Relaxed crystal structures

Cr3GeN (P-421m), relaxed in PBE:
{"group": "P-42_1m", "cell": {"a": 5.313, "c": 4.017}, "sites": [["Cr", "4e", 0.2, 0.7, 0.0685], ["Cr", "2b", 0, 0, 0.5], ["Ge", "2c", 0, 0.5, 0.5556], ["N", "2a", 0, 0, 0]]}

CrZr2NbN4 (P4/mmm), relaxed in r2SCAN:
{"group": "P4/mmm", "cell": {"a": 4.473, "c": 4.471}, "sites": [["Cr", "1a", 0, 0, 0], ["Nb", "1c", 0.5, 0.5, 0], ["Zr", "2e", 0, 0.5, 0.5], ["N", "2f", 0, 0.5, 0], ["N", "1b", 0, 0, 0.5], ["N", "1d", 0.5, 0.5, 0.5]]}
